Relaxed structures from a DFT study of S at the coincidence interface of Ir(111) with two sheets of graphene

They can include metastable forms and reference structures, such as a clean host or a free molecule. Learned potentials proposed many of the starting structures, and made any amorphous part.

A slab (C64Ir78S), relaxed in r2SCAN+rVV10 with the first 45 atoms held:
143
Lattice="9.4881 2.3477 0 -6.7772 7.0431 0 0 0 30.78" pbc="T T F"
C 3.389 1.554 9.831
C 5.76 2.142 9.831
C 3.05 2.923 9.815
C 1.695 3.314 9.831
C 5.421 3.511 9.815
C 4.066 3.901 9.806
C 6.437 4.489 9.831
C 1.356 4.683 9.834
C 3.727 5.27 9.815
C 2.372 5.661 9.831
C 6.098 5.858 9.834
C 4.743 6.248 9.831
C -2.033 8.207 9.834
C 1.017 0.967 9.86
C 0.678 2.336 9.852
C -0.678 2.728 9.856
C 8.132 2.728 9.86
C -1.017 4.097 9.853
C 7.792 4.097 9.852
C -2.373 4.488 9.854
C 0 5.075 9.854
C -2.712 5.858 9.853
C -4.067 6.249 9.856
C -0.339 6.445 9.853
C -1.695 6.837 9.854
C 2.033 7.031 9.852
C 0.677 7.423 9.856
C -4.405 7.619 9.852
C 4.404 7.618 9.852
C 3.049 8.009 9.86
C 0.338 8.793 9.852
C 2.71 9.379 9.871
Ir -1.356 2.334 13.305
Ir 1.353 2.339 13.306
Ir 4.063 2.337 13.309
Ir 6.775 2.333 13.306
Ir -2.71 4.682 13.305
Ir 0 4.686 13.305
Ir 2.712 4.686 13.309
Ir 5.422 4.681 13.309
Ir -4.069 7.033 13.305
Ir -1.358 7.031 13.305
Ir 1.357 7.033 13.305
Ir 4.069 7.032 13.306
Ir 2.71 9.379 13.304
C -0.369 1.285 6.48
C 2.003 1.872 6.476
C 0.647 2.263 6.478
C 4.375 2.459 6.472
C 3.019 2.85 6.473
C -2.064 3.046 6.477
C 6.747 3.046 6.476
C 5.391 3.437 6.472
C 0.308 3.633 6.478
C -1.047 4.024 6.479
C 7.763 4.024 6.478
C 2.68 4.22 6.472
C 1.325 4.611 6.476
C -3.758 4.807 6.477
C 5.052 4.807 6.472
C 3.697 5.198 6.472
C -1.386 5.394 6.479
C -2.741 5.785 6.479
C 6.069 5.785 6.475
C 0.986 5.981 6.477
C -0.369 6.372 6.479
C -5.452 6.568 6.48
C 3.358 6.568 6.476
C 2.003 6.959 6.478
C -3.08 7.155 6.478
C -4.436 7.546 6.478
C 4.375 7.546 6.478
C -0.708 7.742 6.477
C -2.064 8.133 6.476
C 1.664 8.328 6.479
C 0.308 8.72 6.478
C 2.68 9.306 6.481
Ir -0.001 1.553 15.481
Ir 2.709 1.555 15.476
Ir 5.421 1.555 15.481
Ir -1.355 3.902 15.474
Ir 1.355 3.901 15.474
Ir 4.067 3.903 15.476
Ir 6.778 3.901 15.476
Ir -5.423 6.249 15.476
Ir -2.71 6.25 15.474
Ir -0.001 6.251 15.473
Ir 2.712 6.251 15.475
Ir 5.424 6.25 15.481
Ir 1.356 8.598 15.475
Ir 1.357 0.771 17.68
Ir -2.707 3.124 17.678
Ir 0.003 3.121 17.678
Ir 2.71 3.119 17.675
Ir 5.417 3.122 17.678
Ir 8.132 3.115 17.679
Ir -4.067 5.471 17.68
Ir -1.357 5.469 17.674
Ir 1.355 5.468 17.676
Ir 4.064 5.471 17.678
Ir -2.714 7.814 17.679
Ir -0.002 7.812 17.678
Ir 2.712 7.816 17.675
Ir -1.367 2.347 19.887
Ir 1.355 2.338 19.909
Ir 4.066 2.334 19.91
Ir 6.793 2.342 19.887
Ir -2.711 4.686 19.91
Ir 0 4.683 19.902
Ir 2.712 4.684 19.902
Ir 5.42 4.668 19.887
Ir -4.066 7.032 19.91
Ir -1.353 7.032 19.909
Ir 1.356 7.033 19.903
Ir 4.067 7.03 19.909
Ir 2.713 9.38 19.911
Ir 0.002 1.549 22.104
Ir 2.709 1.547 22.115
Ir 5.417 1.555 22.103
Ir -1.355 3.902 22.104
Ir 1.354 3.897 22.103
Ir 4.066 3.902 22.104
Ir 6.778 3.902 22.1
Ir -5.414 6.253 22.115
Ir -2.717 6.256 22.115
Ir -0.003 6.254 22.103
Ir 2.716 6.251 22.103
Ir 5.426 6.254 22.103
Ir 1.355 8.598 22.105
Ir -2.71 3.118 24.265
Ir -0.004 3.112 24.267
Ir 5.424 3.12 24.265
Ir 8.132 3.122 24.266
Ir 2.712 3.173 24.272
Ir -1.309 5.442 24.272
Ir 1.357 5.468 24.274
Ir 4.075 5.469 24.267
Ir -0.005 7.823 24.268
Ir 2.667 7.789 24.272
Ir 1.316 0.791 24.352
Ir -4.06 5.423 24.353
Ir -2.675 7.844 24.353
S -4.066 7.032 25.983

A slab (C64Ir78S), relaxed in r2SCAN+rVV10 with the first 45 atoms held:
143
Lattice="9.4881 2.3477 0 -6.7772 7.0431 0 0 0 30.78" pbc="T T F"
C 3.389 1.554 9.831
C 5.76 2.142 9.831
C 3.05 2.923 9.815
C 1.695 3.314 9.831
C 5.421 3.511 9.815
C 4.066 3.901 9.806
C 6.437 4.489 9.831
C 1.356 4.683 9.834
C 3.727 5.27 9.815
C 2.372 5.661 9.831
C 6.098 5.858 9.834
C 4.743 6.248 9.831
C -2.033 8.207 9.834
C 1.017 0.967 9.86
C 0.678 2.336 9.852
C -0.678 2.728 9.856
C 8.132 2.728 9.86
C -1.017 4.097 9.853
C 7.792 4.097 9.852
C -2.373 4.488 9.854
C 0 5.075 9.854
C -2.712 5.858 9.853
C -4.067 6.249 9.856
C -0.339 6.445 9.853
C -1.695 6.837 9.854
C 2.033 7.031 9.852
C 0.677 7.423 9.856
C -4.405 7.619 9.852
C 4.404 7.618 9.852
C 3.049 8.009 9.86
C 0.338 8.793 9.852
C 2.71 9.379 9.871
Ir -1.356 2.334 13.305
Ir 1.353 2.339 13.306
Ir 4.063 2.337 13.309
Ir 6.775 2.333 13.306
Ir -2.71 4.682 13.305
Ir 0 4.686 13.305
Ir 2.712 4.686 13.309
Ir 5.422 4.681 13.309
Ir -4.069 7.033 13.305
Ir -1.358 7.031 13.305
Ir 1.357 7.033 13.305
Ir 4.069 7.032 13.306
Ir 2.71 9.379 13.304
S 5.253 4.234 4.33
C 5.43 3.509 6.098
C 5.075 4.942 6.097
C 4.385 2.542 6.383
C 6.804 3.14 6.387
C -3.369 3.562 6.387
C 3.699 5.31 6.384
C 0 0.016 6.535
C 2.373 0.603 6.532
C 4.737 1.193 6.478
C -0.339 1.385 6.535
C -1.694 1.771 6.465
C 7.121 1.782 6.481
C 2.034 1.972 6.531
C 0.677 2.367 6.547
C 3.053 2.945 6.459
C -2.037 3.157 6.465
C 0.339 3.736 6.546
C -1.018 4.13 6.535
C 2.71 4.331 6.459
C 1.354 4.717 6.531
C -3.721 4.91 6.481
C -5.084 5.302 6.48
C -1.357 5.499 6.534
C -2.708 5.889 6.535
C 1.016 6.086 6.532
C -0.341 6.484 6.524
C -5.42 6.662 6.525
C 3.382 6.668 6.48
C 2.029 7.061 6.535
C -3.053 7.257 6.533
C -0.678 7.843 6.479
C 1.697 8.432 6.536
Ir 0 1.554 15.477
Ir 2.71 1.554 15.477
Ir 5.422 1.554 15.477
Ir -1.355 3.902 15.476
Ir 1.355 3.902 15.476
Ir 4.066 3.902 15.478
Ir 6.778 3.902 15.477
Ir -2.712 6.25 15.476
Ir -5.422 6.25 15.477
Ir 0 6.251 15.476
Ir 2.711 6.251 15.477
Ir 5.422 6.25 15.476
Ir 1.356 8.598 15.477
Ir 1.355 0.773 17.679
Ir -2.712 3.121 17.678
Ir -0.001 3.121 17.678
Ir 2.71 3.121 17.678
Ir 5.421 3.121 17.678
Ir 8.132 3.121 17.679
Ir -4.067 5.469 17.678
Ir -1.356 5.468 17.677
Ir 1.355 5.469 17.678
Ir 4.066 5.469 17.678
Ir -2.712 7.816 17.678
Ir -0.001 7.816 17.678
Ir 2.71 7.816 17.679
Ir -1.355 2.336 19.904
Ir 1.356 2.337 19.904
Ir 4.067 2.336 19.904
Ir 6.778 2.336 19.904
Ir -2.71 4.684 19.904
Ir 0.001 4.684 19.904
Ir 2.712 4.684 19.904
Ir 5.423 4.684 19.904
Ir -4.066 7.032 19.904
Ir -1.355 7.032 19.904
Ir 1.356 7.032 19.904
Ir 4.067 7.032 19.904
Ir 2.712 9.38 19.905
Ir 0 1.555 22.108
Ir 2.711 1.555 22.107
Ir 5.422 1.555 22.107
Ir -1.355 3.903 22.107
Ir 1.355 3.903 22.107
Ir 4.066 3.903 22.107
Ir 6.777 3.903 22.107
Ir -5.422 6.25 22.108
Ir -2.711 6.25 22.107
Ir 0 6.25 22.107
Ir 2.711 6.25 22.107
Ir 5.422 6.25 22.107
Ir 1.355 8.598 22.108
Ir 1.356 0.774 24.275
Ir -2.71 3.121 24.275
Ir 0.001 3.121 24.275
Ir 2.712 3.121 24.275
Ir 5.423 3.121 24.275
Ir 8.133 3.121 24.275
Ir -4.065 5.469 24.275
Ir -1.355 5.469 24.275
Ir 1.356 5.469 24.275
Ir 4.067 5.469 24.275
Ir -2.71 7.817 24.275
Ir 0.001 7.817 24.275
Ir 2.712 7.817 24.275
